Relaxed surfaces of BeB2CN4 (Pmn21)

Miller indices refer to the conventional cell with roughly a = 5.2 Å, b = 4.4 Å, c = 4.2 Å. A slab's termination, or an adsorbate's site, needn't be the most stable one. Unless it was free, the lattice is the bulk crystal's, which may come from another functional.

A (010) slab (12 B, 6 Be, 6 C and 24 N atoms), relaxed in r2SCAN:
48
Lattice="4.2193 0 0 0 5.178 0 0 0 25.3392" pbc="T T F"
N 3.81 2.589 6.719
Be 2.244 2.589 6.828
N 3.521 0 6.982
C 2.22 0 7.162
B 4.201 1.346 7.426
B 4.201 3.832 7.426
N 1.572 1.183 7.488
N 1.572 3.995 7.488
B 2.13 1.315 9.042
N 3.682 1.4 9.002
N 3.682 3.778 9.002
B 2.13 3.863 9.042
N 1.495 2.589 9.612
C 4.206 2.589 9.674
N 1.679 0 9.814
Be 4.211 0 9.753
N 3.791 2.589 11.116
Be 2.106 2.589 11.188
C 2.108 0 11.257
N 3.605 0 11.33
N 1.574 1.181 11.948
B 4.217 1.295 11.927
B 4.217 3.883 11.927
N 1.574 3.997 11.948
B 2.107 1.294 13.412
N 3.683 1.408 13.391
N 3.683 3.77 13.391
B 2.107 3.884 13.412
N 1.495 2.589 14.01
C 4.218 2.589 14.083
N 1.681 0 14.223
Be 4.215 0 14.151
N 3.789 2.589 15.525
Be 2.101 2.589 15.586
C 2.096 0 15.665
N 3.605 0 15.727
N 1.573 1.189 16.337
B 0.02 1.274 16.297
B 0.02 3.904 16.297
N 1.573 3.989 16.337
B 2.091 1.243 17.913
N 3.681 1.406 17.851
N 3.681 3.772 17.851
B 2.091 3.935 17.913
C 0.111 2.589 18.177
N 1.411 2.589 18.357
Be 0.134 0 18.511
N 1.7 0 18.62

A (100) slab (8 B, 4 Be, 4 C and 16 N atoms), relaxed in r2SCAN with the first 16 atoms held:
32
Lattice="4.2193 0 0 0 4.3994 0 0 0 22.5943" pbc="T T F"
N 1.581 1.483 9.299
B 0.006 1.458 9.411
B 2.115 2.942 9.413
N 3.691 2.917 9.525
N 3.797 0.64 10.706
Be 2.11 0.711 10.706
N 1.503 3.545 10.706
C 0.003 3.612 10.706
N 3.691 2.917 11.888
B 0.006 1.458 12.002
B 2.115 2.942 12
N 1.581 1.483 12.114
C 2.113 0.788 13.295
N 3.613 0.854 13.295
Be 0 3.688 13.295
N 1.687 3.76 13.295
N 3.613 2.892 6.686
N 1.511 1.561 6.961
B 0.069 1.704 7.05
B 2.261 2.844 7.01
Be 4.218 3.718 8.013
C 2.105 0.802 8.08
N 3.606 0.854 8.096
N 1.681 3.787 8.069
N 1.578 1.488 14.499
B 0.011 1.465 14.637
B 2.102 2.928 14.631
N 3.663 2.889 14.779
C 0.123 3.794 15.605
Be 2.182 0.623 15.824
N 3.772 0.599 15.847
N 1.414 3.61 15.804

A (210) slab (20 B, 10 Be, 10 C and 40 N atoms), relaxed in r2SCAN:
80
Lattice="4.2193 0 0 0 10.2093 0 0 0 23.2669" pbc="T T F"
N 1.517 9.751 6.725
N 1.419 6.985 6.847
Be 0.085 1.992 6.897
N 1.662 2.087 6.878
N 1.507 4.494 6.945
C 0.15 7.05 7.042
B 0.187 9.611 7.007
B 0.096 4.558 7.082
N 3.647 5.862 7.303
Be 2.121 8.388 7.319
B 2.092 0.736 7.443
N 3.775 8.266 7.395
C 2.074 3.271 7.528
B 2.091 5.792 7.451
N 3.681 0.611 7.577
N 3.597 3.36 7.554
C 0.021 0.639 9.003
N 1.498 0.586 8.994
B 0.023 3.204 9.044
N 1.581 3.309 8.97
Be 0.009 5.801 9.094
N 1.686 5.863 9.081
B 0.02 8.35 9.092
N 1.563 8.297 9.126
N 3.791 1.863 9.715
N 3.679 9.65 9.658
Be 2.105 1.922 9.756
B 2.108 4.501 9.782
C 2.097 7.102 9.787
N 3.604 7.158 9.821
B 2.1 9.616 9.754
N 3.688 4.421 9.854
C 0.002 4.424 11.239
N 1.499 4.37 11.212
N 1.574 7.099 11.174
B 0.004 1.913 11.256
B 0.001 7.012 11.264
Be 4.214 9.598 11.274
N 1.681 9.656 11.315
N 1.576 1.879 11.374
N 3.686 3.226 11.893
C 2.111 0.68 12.028
B 2.113 3.191 12.011
Be 2.104 5.715 11.993
N 3.791 5.658 11.952
B 2.111 8.302 12.002
N 3.609 0.734 12.055
N 3.684 8.215 12.093
N 1.578 0.684 13.413
N 1.495 8.156 13.446
B 4.218 0.604 13.485
Be 4.214 3.183 13.511
B 4.209 5.698 13.513
C 4.206 8.212 13.48
N 1.682 3.242 13.552
N 1.57 5.664 13.609
N 3.673 7.017 14.141
B 2.133 1.901 14.223
B 2.13 6.964 14.175
Be 2.119 9.513 14.173
N 3.795 9.451 14.186
N 3.691 1.796 14.297
C 2.13 4.466 14.263
N 3.608 4.518 14.273
N 1.488 1.744 15.713
C 4.184 1.834 15.739
N 1.571 4.494 15.69
B 4.201 4.369 15.824
B 4.201 9.522 15.816
Be 0.011 6.926 15.947
N 1.665 7.048 15.872
N 1.537 9.452 15.964
B 2.206 0.546 16.184
C 2.26 8.264 16.225
N 3.616 0.61 16.322
B 2.297 5.703 16.26
N 3.772 3.017 16.389
Be 2.194 3.113 16.37
N 3.528 8.329 16.42
N 3.627 5.563 16.542

A (110) slab (16 B, 8 Be, 8 C and 32 N atoms), relaxed in r2SCAN:
64
Lattice="4.2193 0 0 0 6.7946 0 0 0 26.4566" pbc="T T F"
N 1.394 1.319 6.756
N 3.594 0.194 7.024
C 0.105 1.314 7.037
B 2.196 0.259 7.274
N 1.528 4.021 7.587
N 3.785 2.419 7.744
Be 2.127 2.532 7.669
B 0.195 3.785 7.823
Be 0.004 6.276 8.44
N 1.682 6.37 8.541
B 2.106 4.836 8.701
N 3.685 4.729 8.778
B 0.019 1.914 9.384
N 1.567 1.862 9.398
C 2.103 0.518 9.647
N 3.607 0.548 9.681
C 0.013 4.313 10.118
N 1.505 4.278 10.078
B 2.106 2.898 10.426
N 3.685 2.962 10.351
N 1.574 0.058 10.935
B 0.001 6.746 10.984
N 3.792 5.236 11.193
Be 2.106 5.281 11.254
N 1.682 2.434 11.904
Be 4.215 2.387 11.857
B 2.11 0.919 12.119
N 3.685 0.814 12.169
B 0.002 4.779 12.663
N 1.576 4.71 12.758
C 2.107 3.359 12.99
N 3.607 3.403 13.041
N 1.498 0.321 13.416
C 4.217 0.365 13.467
N 3.685 5.808 13.698
B 2.112 5.74 13.794
B 0 2.805 14.338
N 1.575 2.91 14.288
Be 2.105 1.337 14.6
N 3.791 1.29 14.553
Be 4.215 5.237 15.203
N 1.682 5.283 15.263
N 3.684 3.666 15.522
B 2.111 3.773 15.472
B 4.215 0.826 16.03
N 1.575 0.763 16.105
C 2.122 6.206 16.339
N 3.614 6.241 16.378
N 1.497 3.176 16.776
C 4.212 3.206 16.809
B 2.129 1.81 17.073
N 3.676 1.862 17.058
N 1.575 5.79 17.679
B 4.215 5.683 17.756
N 3.791 4.148 17.916
Be 2.113 4.242 18.017
B 2.304 6.734 18.633
N 1.675 1.305 18.712
Be 0.017 1.192 18.787
N 3.638 6.498 18.87
B 0.086 3.465 19.183
C 2.215 2.41 19.419
N 1.484 3.53 19.433
N 3.504 2.405 19.7
